Relaxed point defects in TiGe4O10 (P-1)

Each is one defect in a periodic cell, named by the atoms that it adds and removes. Nearby atoms may have rearranged, and its site needn't be the most stable one. Unless it was free, the lattice is the bulk crystal's, which may come from another functional.

O in place of one Ge atom (Ge31O81Ti8, charge -4), loosely relaxed in r2SCAN:
120
Lattice="8.8919 5.2847 0.0466 8.8997 -5.3225 -0.0736 0.0047 2.7296 -12.0977" pbc="T T T"
Ge 6.675 0.092 -12.099
Ge 11.191 0.097 -12.131
Ge 4.459 2.747 -12.064
Ge 8.945 2.768 -12.087
Ge 6.666 5.37 -12.07
O 7.98 1.339 -11.463
O 3.577 1.239 -11.377
O 12.5 1.22 -11.403
O 7.548 3.834 -11.364
O 12.033 3.847 -11.369
O 3.193 3.909 -11.29
O 7.907 6.407 -11.305
O 7.751 -1.006 -11.077
O 14.291 2.643 -10.486
O 5.745 0.003 -10.413
O 10.347 0 -10.436
O 9.764 2.613 -10.418
O 5.347 2.66 -10.409
O 5.785 5.229 -10.38
O 10.301 5.251 -10.424
O 0.981 2.682 -10.294
Ti 8.77 0.871 -9.826
Ti 8.891 6.554 -9.845
Ge 11.134 -1.553 -9.708
Ge 6.671 -1.508 -9.692
Ti 4.418 1.138 -9.654
Ti 13.402 1.101 -9.68
Ge 11.086 3.731 -9.704
Ge 6.728 3.756 -9.658
O 12.467 -0.435 -8.93
O 7.484 2.193 -8.945
O 11.978 2.25 -8.937
O 16.38 2.263 -8.913
O 8.014 4.867 -8.91
O 12.43 4.856 -8.88
O 3.106 2.293 -8.836
O 7.958 -0.44 -8.749
O 10.263 -1.598 -7.97
O 9.757 1.002 -8.001
O 14.233 0.994 -7.962
O 14.63 3.64 -7.98
O 5.785 3.661 -7.972
O 10.241 3.667 -8
O 5.327 0.993 -7.938
O 9.764 6.326 -7.935
Ge 4.415 -0.509 -7.27
Ge 13.348 -0.532 -7.286
Ge 6.677 2.147 -7.256
Ge 11.074 2.131 -7.294
Ge 8.9 4.825 -7.292
Ge 8.942 -0.486 -7.198
Ge 2.156 2.155 -7.227
Ge 15.592 2.167 -7.242
O 11.982 0.618 -6.556
O 8.048 3.272 -6.565
O 8.041 -2.012 -6.5
O 3.084 0.636 -6.516
O 7.559 0.647 -6.491
O 3.566 3.288 -6.488
O 12.452 3.264 -6.502
O 7.545 5.945 -6.488
O 10.254 -3.259 -5.605
O 5.316 -0.586 -5.607
O 14.204 -0.59 -5.626
O 10.249 2.039 -5.598
O 5.804 2.065 -5.58
O 14.707 2.053 -5.582
O 9.761 4.699 -5.585
O 9.778 -0.604 -5.545
Ge 6.681 0.534 -4.855
Ge 11.151 0.527 -4.869
Ge 15.631 0.532 -4.873
Ge 4.439 3.203 -4.854
Ge 8.889 3.187 -4.888
Ge 8.897 -2.155 -4.8
Ge 2.213 0.52 -4.844
Ge 13.344 3.19 -4.84
O 3.575 1.683 -4.153
O 8.025 1.673 -4.156
O 12.493 1.663 -4.163
O 7.494 4.242 -4.199
O 8.032 -3.651 -4.147
O 7.557 -0.972 -4.113
O 12.018 -0.987 -4.141
O 12.019 4.304 -4.069
O 5.354 -2.153 -3.238
O 9.768 -2.168 -3.168
O 14.753 0.406 -3.216
O 1.435 0.458 -3.178
O 5.84 0.453 -3.183
O 10.318 0.47 -3.194
O 5.309 3.101 -3.225
O 9.776 3.121 -3.232
Ge 11.09 -1.07 -2.46
Ge 6.595 4.144 -2.473
Ge 6.688 -1.041 -2.424
Ti 4.381 1.564 -2.415
Ti 8.888 1.615 -2.418
Ti 13.372 1.59 -2.423
Ge 11.074 4.228 -2.356
Ti 8.886 -3.84 -2.198
O 8.165 4.955 -1.992
O 7.474 -2.526 -1.689
O 12.067 -2.493 -1.732
O 3.585 0.05 -1.653
O 8.05 0.046 -1.688
O 12.487 0.054 -1.707
O 7.414 2.619 -1.704
O 12.012 2.691 -1.698
O 10.002 -3.648 -0.851
O 16.768 0.43 -0.881
O 14.64 -1.193 -0.841
O 5.746 -1.13 -0.755
O 10.3 -1.066 -0.743
O 5.323 1.505 -0.702
O 9.788 1.513 -0.723
O 14.251 1.492 -0.688
O 10.284 4.094 -0.749
Ge 13.361 -0.019 -0.035
Ge 11.116 2.688 0.004

O in place of one Ge atom (Ge31O81Ti8, charge -3, atomic moments summing to 0.9 μB), loosely relaxed in r2SCAN:
120
Lattice="8.8919 5.2847 0.0466 8.8997 -5.3225 -0.0736 0.0047 2.7296 -12.0977" pbc="T T T"
Ge 6.668 0.108 -12.063
Ge 11.196 0.098 -12.12
Ge 4.462 2.748 -12.059
Ge 8.944 2.769 -12.082
Ge 6.667 5.368 -12.067
O 3.576 1.242 -11.383
O 12.498 1.222 -11.405
O 7.998 1.323 -11.437
O 7.554 3.839 -11.36
O 12.035 3.856 -11.372
O 3.178 3.904 -11.302
O 7.906 6.433 -11.329
O 7.7 -1.103 -11.143
O 14.275 2.643 -10.479
O 5.755 0.024 -10.395
O 10.331 -0.004 -10.444
O 9.777 2.627 -10.418
O 5.35 2.669 -10.409
O 5.787 5.235 -10.383
O 10.301 5.263 -10.431
O 0.975 2.687 -10.287
Ti 8.805 0.939 -9.777
Ti 8.888 6.558 -9.85
Ge 6.671 -1.506 -9.703
Ge 11.131 -1.547 -9.704
Ti 13.397 1.107 -9.676
Ge 11.094 3.749 -9.699
Ti 4.414 1.147 -9.647
Ge 6.724 3.768 -9.649
O 12.464 -0.433 -8.931
O 7.489 2.213 -8.931
O 11.975 2.256 -8.936
O 16.378 2.269 -8.919
O 8.013 4.875 -8.91
O 12.433 4.859 -8.878
O 7.983 -0.432 -8.783
O 3.099 2.299 -8.84
O 5.751 -1.633 -8.028
O 10.26 -1.592 -7.972
O 9.767 1.013 -7.989
O 14.23 0.997 -7.962
O 5.78 3.668 -7.969
O 10.24 3.671 -7.996
O 5.325 1.003 -7.932
O 9.759 6.33 -7.937
Ge 4.423 -0.503 -7.27
Ge 13.349 -0.529 -7.283
Ge 11.086 2.143 -7.285
Ge 8.897 4.829 -7.294
Ge 8.939 -0.485 -7.206
Ge 2.149 2.153 -7.234
Ge 6.672 2.157 -7.25
Ge 15.59 2.163 -7.247
O 11.989 0.62 -6.551
O 8.036 -2.008 -6.513
O 3.083 0.635 -6.517
O 7.557 0.645 -6.498
O 3.558 3.288 -6.495
O 8.039 3.283 -6.544
O 12.46 3.267 -6.501
O 7.543 5.944 -6.481
O 10.253 -3.259 -5.607
O 5.32 -0.591 -5.603
O 14.212 -0.6 -5.618
O 10.258 2.042 -5.59
O 14.709 2.049 -5.581
O 5.803 2.059 -5.575
O 9.757 4.699 -5.581
O 9.776 -0.605 -5.549
Ge 2.212 0.511 -4.853
Ge 6.682 0.526 -4.857
Ge 11.153 0.519 -4.873
Ge 15.628 0.529 -4.871
Ge 4.426 3.19 -4.869
Ge 8.898 3.18 -4.883
Ge 8.892 -2.154 -4.829
Ge 13.35 3.182 -4.842
O 8.035 -3.645 -4.154
O 3.564 1.671 -4.153
O 8.024 1.669 -4.153
O 12.5 1.652 -4.157
O 7.568 -0.978 -4.111
O 12.017 -0.996 -4.138
O 7.52 4.255 -4.147
O 12.019 4.294 -4.066
O 5.363 -2.164 -3.235
O 9.78 -2.176 -3.179
O 1.432 0.45 -3.175
O 5.842 0.441 -3.183
O 14.773 0.385 -3.198
O 10.318 0.456 -3.195
O 5.285 3.075 -3.236
O 9.769 3.122 -3.221
Ge 11.113 -1.065 -2.45
Ge 6.558 4.091 -2.492
Ge 6.692 -1.054 -2.427
Ti 4.377 1.535 -2.418
Ti 8.899 1.595 -2.424
Ti 13.378 1.583 -2.42
Ge 11.092 4.207 -2.365
Ti 8.962 -3.751 -2.26
O 8.148 5.036 -1.936
O 7.492 -2.541 -1.673
O 12.047 -2.518 -1.727
O 8.043 0.039 -1.682
O 12.489 0.044 -1.7
O 7.433 2.642 -1.705
O 12.026 2.679 -1.696
O 3.583 0.035 -1.65
O 9.974 -3.657 -0.855
O 16.653 0.432 -0.934
O 14.638 -1.199 -0.849
O 10.274 4.09 -0.769
O 5.762 -1.136 -0.749
O 10.287 -1.088 -0.746
O 5.328 1.5 -0.707
O 9.79 1.506 -0.727
O 14.27 1.485 -0.693
Ge 13.359 -0.012 -0.027
Ge 11.116 2.689 -0.001
